Relaxed surfaces of Th2Tc2C3 (C2/m)

Miller indices refer to the conventional cell with roughly a = 12.0 Å, b = 3.4 Å, c = 5.8 Å, beta = 114.6°. A slab's termination, or an adsorbate's site, needn't be the most stable one. Unless it was free, the lattice is the bulk crystal's, which may come from another functional.

A (31-1) slab (15 C, 10 Tc and 10 Th atoms), relaxed in r2SCAN:
35
Lattice="6.573 0 0 -1.9417 6.4177 0 0 0 26.5996" pbc="T T F"
C 0.035 0.005 8.201
Th 0.618 2.522 8.168
Th 3.953 3.887 8.166
C 1.815 5.026 8.204
Tc 0.09 6.133 8.227
C 2.849 1.545 8.297
Tc 4.663 0.45 8.677
Tc 2.862 1.791 10.406
C 4.634 0.643 10.713
C 0.893 2.186 10.692
C 3.732 3.656 10.748
Th 1.485 4.718 10.794
Th -1.626 5.989 10.778
Tc 5.508 2.531 11.069
Tc 3.781 3.851 12.895
C 5.553 2.738 13.18
Th 4.345 0.384 13.299
Th 1.193 1.655 13.301
C 1.798 4.228 13.3
C 4.617 5.718 13.419
Tc -0.184 4.605 13.704
Tc 4.662 5.925 15.531
Th 5.223 2.467 15.821
Th 2.112 3.738 15.805
C 0.904 1.395 15.887
C -0.135 4.8 15.852
C 2.704 6.27 15.908
Tc 2.677 0.247 16.194
Tc 0.876 1.589 17.923
C 2.69 0.493 18.303
C 5.503 2.033 18.399
Tc 3.507 2.324 18.372
C 1.781 3.43 18.395
Th -0.356 4.569 18.433
Th 2.979 5.935 18.432

A (001) slab (9 C, 6 Tc and 6 Th atoms), relaxed in r2SCAN:
21
Lattice="3.4382 0 0 1.7191 6.0031 0 0 0 29.5024" pbc="T T F"
Tc 3.438 3.497 7.999
C 1.719 4.581 8.054
Th 1.719 0.632 8.48
C 3.438 2.348 9.527
Th 1.719 4.121 10.549
C 1.719 0.095 10.912
Tc 3.438 1.277 11.219
Tc 3.438 5.937 13.024
C 3.438 1.077 13.338
Th 1.719 3.114 13.762
C 3.438 4.818 14.751
Th 3.438 0.519 15.74
C 1.719 2.556 16.165
Tc 3.438 3.7 16.479
Tc 1.719 2.356 18.283
C 3.438 3.538 18.59
Th 1.719 5.515 18.953
C 1.719 1.285 19.975
Th 3.438 3.001 21.023
C 1.719 5.055 21.449
Tc 1.719 0.136 21.503
